Relaxed structures from a DFT study of Al(CH3CH(CH2)CH3)Cp adsorbed on Al/Co-terminated CoAl(110)

They can include metastable forms and reference structures, such as a clean host or a free molecule. Learned potentials proposed many of the starting structures, and made any amorphous part.

A slab (Al57C9Co56H14), relaxed in rev-vdW-DF2 with the first 56 atoms held:
136
Lattice="13.9062 0 0 -4.6354 11.472 0 0 0 25" pbc="T T F"
Al 0 0 6
Al 6.953 0 6
Co 4.635 0.819 6
Co 11.589 0.819 6
Al 2.318 1.639 6
Al 9.271 1.639 6
Co 0 2.458 6
Co 6.953 2.458 6
Al 4.635 3.278 6
Al 11.589 3.278 6
Co 2.318 4.097 6
Co 9.271 4.097 6
Al 0 4.917 6
Al 6.953 4.917 6
Co -2.318 5.736 6
Co 4.635 5.736 6
Al 2.318 6.555 6
Al 9.271 6.555 6
Co 0 7.375 6
Co 6.953 7.375 6
Al -2.318 8.194 6
Al 4.635 8.194 6
Co 2.318 9.014 6
Co 9.271 9.014 6
Al 0 9.833 6
Al 6.953 9.833 6
Co -2.318 10.653 6
Co 4.635 10.653 6
Al 3.477 0 8.007
Al 10.43 0 8.007
Co 1.159 0.819 8.007
Co 8.112 0.819 8.007
Al 5.794 1.639 8.007
Al 12.747 1.639 8.007
Co 3.477 2.458 8.007
Co 10.43 2.458 8.007
Al 1.159 3.278 8.007
Al 8.112 3.278 8.007
Co -1.159 4.097 8.007
Co 5.794 4.097 8.007
Al 3.477 4.917 8.007
Al 10.43 4.917 8.007
Co 1.159 5.736 8.007
Co 8.112 5.736 8.007
Al -1.159 6.555 8.007
Al 5.794 6.555 8.007
Co 3.477 7.375 8.007
Co 10.43 7.375 8.007
Al 1.159 8.194 8.007
Al 8.112 8.194 8.007
Co -1.159 9.014 8.007
Co 5.794 9.014 8.007
Al -3.477 9.833 8.007
Al 3.477 9.833 8.007
Co 1.159 10.653 8.007
Co 8.112 10.653 8.007
Al 6.949 -0.001 10.009
Co 4.638 0.821 9.997
Co 11.575 0.835 10.004
Al 2.324 1.635 10.006
Al 9.27 1.64 10.036
Co -0.005 2.474 10.005
Co 6.957 2.458 9.996
Al 4.64 3.279 10.023
Co 2.323 4.099 9.989
Co 9.283 4.087 10.022
Al 0.002 4.916 10.038
Al 6.947 4.915 9.997
Co -2.31 5.72 10.022
Co 4.636 5.735 9.997
Al 2.321 6.557 10.01
Al 9.265 6.564 10.014
Co 0.002 7.369 9.997
Co 6.944 7.377 9.984
Al -2.313 8.199 9.996
Al 4.631 8.195 10.015
Co 2.314 9.014 9.994
Co 9.273 9.014 9.981
Al -0.002 9.83 10.024
Al 6.949 9.834 9.998
Co -2.312 10.647 9.995
Co 4.626 10.655 9.984
Al -4.629 11.463 10.002
Al 11.592 3.274 10.052
Co 1.175 0.807 11.92
Co 8.084 0.801 11.938
Co 3.475 2.445 11.939
Co 5.823 4.121 11.944
Co 1.19 5.753 11.938
Co 8.081 5.755 11.94
Co 3.471 7.37 11.939
Co 10.428 7.409 11.936
Co -1.19 8.994 11.945
Co 5.793 9.023 11.929
Co 8.106 10.645 11.912
Co 1.165 10.662 11.94
Al 12.783 1.591 12.045
Al 5.789 1.654 12.129
Co 10.447 2.451 12.076
Al 1.188 3.273 12.074
Al 8.118 3.299 12.109
Co -1.157 4.075 12.077
Al 3.498 4.91 12.132
Al 10.422 4.93 12.08
Al -1.176 6.556 12.11
Al 5.793 6.577 12.146
Al 1.149 8.206 12.127
Al 8.098 8.214 12.078
Al 3.475 9.82 12.131
Al 5.785 11.449 12.074
Al -1.157 11.455 12.133
Al -3.496 9.833 12.16
C 11.367 2.286 13.942
C 12.592 3.15 13.941
Al 9.39 6.383 13.912
C 10.212 3.155 14.01
C -1.746 4.53 14.009
C 10.667 4.577 14.265
H 11.387 1.313 14.442
H -0.405 2.807 14.443
H 9.308 2.808 14.519
H -1.117 5.267 14.517
H 6.369 6.569 14.992
H 10.469 4.859 15.317
H 8.934 8.238 15.589
H 7.806 4.594 15.704
C 9.051 7.147 15.719
H 6.47 8.12 15.857
C 6.53 7.027 15.983
H 10.003 7.015 16.272
C 7.88 6.597 16.556
H 5.698 6.709 16.631
C 7.937 5.073 16.692
H 8.897 4.735 17.116
H 7.133 4.698 17.343
H 7.96 7.026 17.575

A slab (Al57C9Co56H14), relaxed in rev-vdW-DF2 with the first 56 atoms held:
136
Lattice="13.9062 0 0 -4.6354 11.472 0 0 0 25" pbc="T T F"
Al 0 0 6
Al 6.953 0 6
Co 4.635 0.819 6
Co 11.589 0.819 6
Al 2.318 1.639 6
Al 9.271 1.639 6
Co 0 2.458 6
Co 6.953 2.458 6
Al 4.635 3.278 6
Al 11.589 3.278 6
Co 2.318 4.097 6
Co 9.271 4.097 6
Al 0 4.917 6
Al 6.953 4.917 6
Co -2.318 5.736 6
Co 4.635 5.736 6
Al 2.318 6.555 6
Al 9.271 6.555 6
Co 0 7.375 6
Co 6.953 7.375 6
Al -2.318 8.194 6
Al 4.635 8.194 6
Co 2.318 9.014 6
Co 9.271 9.014 6
Al 0 9.833 6
Al 6.953 9.833 6
Co -2.318 10.653 6
Co 4.635 10.653 6
Al 3.477 0 8.007
Al 10.43 0 8.007
Co 1.159 0.819 8.007
Co 8.112 0.819 8.007
Al 5.794 1.639 8.007
Al 12.747 1.639 8.007
Co 3.477 2.458 8.007
Co 10.43 2.458 8.007
Al 1.159 3.278 8.007
Al 8.112 3.278 8.007
Co -1.159 4.097 8.007
Co 5.794 4.097 8.007
Al 3.477 4.917 8.007
Al 10.43 4.917 8.007
Co 1.159 5.736 8.007
Co 8.112 5.736 8.007
Al -1.159 6.555 8.007
Al 5.794 6.555 8.007
Co 3.477 7.375 8.007
Co 10.43 7.375 8.007
Al 1.159 8.194 8.007
Al 8.112 8.194 8.007
Co -1.159 9.014 8.007
Co 5.794 9.014 8.007
Al -3.477 9.833 8.007
Al 3.477 9.833 8.007
Co 1.159 10.653 8.007
Co 8.112 10.653 8.007
Al 6.952 -0.001 10.009
Co 4.63 0.829 9.983
Co 11.601 0.809 10.003
Al 2.303 1.628 10.039
Al 9.262 1.641 10.006
Co 0.01 2.438 10.014
Co 6.948 2.458 9.996
Al 4.645 3.288 9.996
Al 11.579 3.284 10.007
Co 2.321 4.088 9.991
Co 9.261 4.1 9.992
Al -0.001 4.922 10.008
Al 6.95 4.919 10.021
Co 4.636 5.737 9.997
Co 11.588 5.731 9.989
Al 2.32 6.554 10.012
Al 9.268 6.552 10.002
Co 0.004 7.375 9.987
Co 6.951 7.381 9.99
Al -2.313 8.184 10.008
Al 4.635 8.192 10.012
Co 2.326 9.01 9.989
Co 9.267 9.034 10.02
Al 0.012 9.829 9.999
Al 6.96 9.842 10.037
Co 4.636 10.65 9.986
Co -2.333 10.662 10.014
Al 0.008 0.002 10.079
Co 8.088 0.827 11.936
Co 3.487 2.47 11.931
Co 10.395 2.466 11.922
Co -1.166 4.107 11.931
Co 5.775 4.089 11.939
Co 8.117 5.745 11.941
Co 1.154 5.758 11.931
Co 10.42 7.344 11.918
Co 3.481 7.367 11.941
Co -1.127 9 11.916
Co 5.777 9.009 11.933
Co 1.18 10.641 11.926
Al -1.104 11.435 12.028
Al 10.384 0.017 12.063
Al 5.777 1.631 12.142
Al 12.685 1.688 12.061
Al 1.138 3.333 12.069
Al 8.093 3.285 12.134
Al 3.459 4.912 12.148
Al 10.426 4.906 12.136
Al 5.795 6.547 12.129
Al -1.163 6.555 12.127
Al 1.173 8.194 12.135
Al 8.115 8.187 12.077
Al -3.419 9.763 12.121
Al 3.473 9.831 12.132
Co 8.12 10.689 12.106
Co 1.179 0.821 12.215
C 13.141 0.177 13.941
Al 2.658 1.823 13.927
C 8.226 10.237 14.144
C 0.682 0.422 14.254
H 12.421 0.927 14.304
H 7.255 9.877 14.489
C 9.467 9.631 14.631
C -3.445 10.573 14.695
H 9.582 8.576 14.885
H 0.118 11.342 14.938
H 0.782 1.215 15.019
H -2.416 10.381 15.005
H 5.246 2.307 15.29
C 3.17 1.998 15.829
C 5.014 0.27 15.935
H 6.09 0.088 16.079
C 4.674 1.757 16.065
H 2.907 3.036 16.112
H 2.581 1.34 16.494
H -0.171 11.153 16.689
C 5.119 2.294 17.429
H 4.917 3.372 17.515
H 6.197 2.135 17.587
H 4.577 1.783 18.241
